Relaxed structures from a DFT study of Zr(OiPr)4 adsorbed on hydroxylated α-Al2O3(0001), with 15.3 bridging OH per nm²

They can include metastable forms and reference structures, such as a clean host or a free molecule. Learned potentials proposed many of the starting structures, and made any amorphous part.

A slab (Al49C12H49O88Zr), relaxed in r2SCAN+rVV10 with the first 35 atoms held:
199
Lattice="12.5758 0 0 -6.2879 10.891 0 0 0 31" pbc="T T F"
Al 0.001 0 5
Al 8.085 1.556 5
Al 3.594 3.112 5
Al -0.897 4.668 5
Al 7.187 6.224 5
Al 2.696 7.78 5
Al -1.796 9.335 5
O 11.002 0.59 5.137
O 1.299 1.069 5.137
O 3.871 1.453 5.137
O 6.511 2.146 5.137
O 9.383 2.625 5.137
O -0.621 3.009 5.137
O 2.019 3.702 5.137
O 4.892 4.181 5.137
O 7.464 4.565 5.137
O -2.472 5.258 5.137
O 0.401 5.737 5.137
O 2.972 6.121 5.137
O 5.612 6.814 5.137
O -4.091 7.293 5.137
O -1.519 7.677 5.137
O 1.121 8.369 5.137
O 3.994 8.848 5.137
O 6.565 9.233 5.137
O -3.37 9.925 5.137
O -0.498 10.404 5.137
O 2.074 10.789 5.137
Al 5.391 1.038 6.002
Al 0.899 2.594 6.002
Al 8.984 4.149 6.002
Al 4.492 5.705 6.002
Al 0.001 7.261 6.002
Al -4.49 8.817 6.002
Al 3.594 10.373 6.002
Al 2.695 0.519 6.28
Al 10.779 2.074 6.282
Al 6.29 3.631 6.282
Al 1.797 5.185 6.279
Al -2.695 6.742 6.281
Al 5.393 8.299 6.281
Al 0.897 9.857 6.279
O 4.276 0.067 7.278
O 6.79 0.56 7.28
O 9.597 0.931 7.282
O -0.215 1.62 7.282
O 2.298 2.114 7.276
O 5.108 2.49 7.278
O 7.869 3.177 7.281
O 10.383 3.669 7.277
O 0.616 4.047 7.28
O 3.377 4.733 7.283
O 5.891 5.227 7.279
O 8.7 5.599 7.279
O -1.111 6.288 7.281
O 1.4 6.787 7.28
O 4.206 7.154 7.279
O 6.97 7.844 7.28
O -3.092 8.337 7.273
O -0.281 8.712 7.28
O 2.473 9.402 7.278
O 4.991 9.894 7.277
O -4.776 10.267 7.278
Al 2.697 7.787 8.128
Al -1.801 9.334 8.141
Al 8.086 1.557 8.16
Al 3.597 3.106 8.151
Al -0.901 4.664 8.15
Al 7.191 6.222 8.156
Al -6.286 10.886 8.157
Al 5.39 1.042 8.613
Al 0.893 2.583 8.609
Al 8.981 4.148 8.616
Al 4.499 5.702 8.61
Al -0.004 7.269 8.611
Al -4.496 8.816 8.615
Al 3.595 10.38 8.614
O 8.361 0.111 9.472
O 11.191 0.478 9.467
O 1.118 0.961 9.467
O 3.871 1.679 9.463
O 6.698 2.034 9.469
O 9.2 2.518 9.469
O -0.617 3.237 9.464
O 2.206 3.58 9.458
O 4.705 4.076 9.469
O 7.463 4.788 9.466
O -2.284 5.144 9.467
O 0.223 5.645 9.469
O 2.951 6.336 9.459
O 5.795 6.702 9.468
O 8.303 7.185 9.463
O -1.522 7.895 9.457
O 1.298 8.257 9.501
O 3.807 8.741 9.45
O 6.562 9.455 9.466
O -3.184 9.811 9.457
O -0.682 10.293 9.457
Al 1.793 5.158 10.335
Al 2.704 0.515 10.393
Al 10.787 2.072 10.397
Al 6.296 3.63 10.399
Al -2.699 6.739 10.4
Al 5.403 8.295 10.417
Al 0.879 9.879 10.392
Al 12.558 0.014 10.733
Al 8.068 1.575 10.741
Al 3.577 3.136 10.729
Al -0.92 4.687 10.725
Al 7.168 6.245 10.728
Al 2.725 7.776 10.665
Al -1.807 9.339 10.696
O 0.646 4.268 11.547
O 6.945 0.441 11.599
H 4.844 0.591 11.63
O 9.617 1.093 11.557
O -0.412 1.542 11.626
O 2.45 2.01 11.612
O 5.112 2.667 11.573
O 7.662 3.098 11.633
O -2.033 3.554 11.614
O 3.161 4.695 11.599
O 6.032 5.117 11.601
H 3.931 5.294 11.623
O 8.706 5.767 11.574
O -1.33 6.203 11.617
O 4.228 7.34 11.555
O 6.786 7.772 11.616
O -2.918 8.226 11.609
O -0.256 8.9 11.635
O 2.286 9.287 11.635
O 5.13 9.783 11.604
O -4.759 10.441 11.567
O -2.199 10.87 11.597
H 0.353 2.14 11.653
H 8.408 3.721 11.67
H -0.608 6.845 11.66
H 7.539 8.385 11.65
H 3.019 9.926 11.737
O 1.613 6.787 11.783
H 2.119 6.232 12.398
H 7.175 0.194 12.513
H 9.775 1.304 12.478
H 2.809 1.733 12.459
H 5.298 2.871 12.489
H -1.672 3.277 12.46
H 0.814 4.45 12.472
H 6.37 4.865 12.463
H 8.875 6.034 12.479
H 4.15 7.637 12.484
H -2.555 8.012 12.477
H 5.417 9.484 12.472
H -4.618 10.657 12.489
H -0.625 9.149 12.569
Zr 1.316 8.415 13.532
H -3.081 9.967 13.708
H -0.376 5.384 13.767
H 5.738 7.092 13.818
H 4.12 10.83 13.793
H 8.324 1.391 13.996
O 3.274 8.072 14.023
O -0.735 8.83 14.016
H 1.868 4.252 14.171
O 1.525 10.322 14.163
O 1 6.707 14.495
C 10.014 0.294 14.746
C 8.51 0.539 14.676
C 0.209 5.566 14.685
C -2.83 9.735 14.744
H -0.946 10.76 14.664
H 3.593 6.187 14.77
C 5.41 7.337 14.831
C -1.317 9.752 14.914
H 10.536 1.214 15.027
H 0.536 3.438 15.023
C 1.113 4.365 14.956
C 3.897 7.227 14.976
H -3.227 8.745 14.99
H 5.732 8.359 15.053
H -3.307 10.466 15.403
H 5.915 6.666 15.531
H 3.949 10.42 15.49
H -1.458 6.602 15.555
C -0.793 5.778 15.809
H 1.646 4.512 15.899
C 7.967 0.931 16.043
H 6.892 1.109 15.996
H -1.389 4.877 15.973
H 8.455 1.839 16.405
C 3.456 7.571 16.392
C -0.923 9.438 16.35
H 0.161 9.357 16.441
H 2.372 7.496 16.481
H -0.269 6.024 16.736
H -1.368 8.496 16.673
H 3.766 8.586 16.653
H 8.152 0.131 16.763
H -1.263 10.228 17.025
H 3.908 6.884 17.112

The free adsorbate (C12H28O4Zr), relaxed in r2SCAN+rVV10:
45
C12H28O4Zr
Zr -0.228 0.032 -0.181
C 0.915 0.235 3.67
C -0.486 0.058 3.108
C -1.039 -1.332 3.376
O -0.472 0.303 1.723
H 1.589 -0.503 3.226
H 0.922 0.102 4.754
H 1.295 1.231 3.44
H -1.15 0.802 3.57
H -1.088 -1.533 4.448
H -2.043 -1.429 2.96
H -0.398 -2.083 2.909
C -2.719 2.578 -2.132
C -3.009 1.185 -1.592
C -4.026 1.21 -0.463
O -1.816 0.597 -1.141
H -1.968 2.531 -2.921
H -3.624 3.035 -2.537
H -2.338 3.213 -1.329
H -3.4 0.563 -2.41
H -4.975 1.634 -0.8
H -4.209 0.2 -0.093
H -3.648 1.817 0.364
C -0.55 -3.47 -2.135
C 0.414 -3.119 -1.013
C 1.863 -3.141 -1.475
O 0.103 -1.849 -0.5
H -0.437 -2.761 -2.959
H -0.357 -4.475 -2.515
H -1.58 -3.424 -1.78
H 0.29 -3.847 -0.198
H 2.006 -2.42 -2.283
H 2.528 -2.873 -0.653
H 2.142 -4.132 -1.84
C 3.666 0.911 -0.454
C 2.5 1.789 -0.879
C 2.403 3.054 -0.041
O 1.301 1.063 -0.777
H 3.696 0.002 -1.056
H 3.553 0.629 0.596
H 4.615 1.438 -0.571
H 2.631 2.07 -1.933
H 2.258 2.792 1.01
H 3.313 3.651 -0.128
H 1.557 3.662 -0.364
